Relaxed crystal structures

CoAs2 (Pa-3), relaxed in r2SCAN:
{"group": "Pa-3", "cell": {"a": 5.717}, "sites": [["Co", "4a", 0, 0, 0], ["As", "8c", 0.3763, 0.3763, 0.3763]]}

FeHSe2 (Pca21), relaxed in r2SCAN:
{"group": "Pca2_1", "cell": {"a": 5.733, "b": 8.102, "c": 5.766}, "sites": [["Fe", "4a", 0.0116, 0.1785, 0], ["H", "4a", 0.0576, 0.6498, 0.4328], ["Se", "4a", 0.1237, 0.8887, 0.1173], ["Se", "4a", 0.1241, 0.28, 0.3678]]}

CoSe2 (Pnma), relaxed in r2SCAN:
{"group": "Pnma", "cell": {"a": 20.181, "b": 3.565, "c": 5.808}, "sites": [["Co", "4c", 0.0735, 0.25, 0.5879], ["Co", "4c", 0.3071, 0.25, 0.5714], ["Se", "4c", 0.3621, 0.25, 0.9466], ["Se", "4c", 0.1213, 0.25, 0.9581], ["Se", "4c", 0.2394, 0.75, 0.7027], ["Se", "4c", 0.003, 0.75, 0.7196]]}
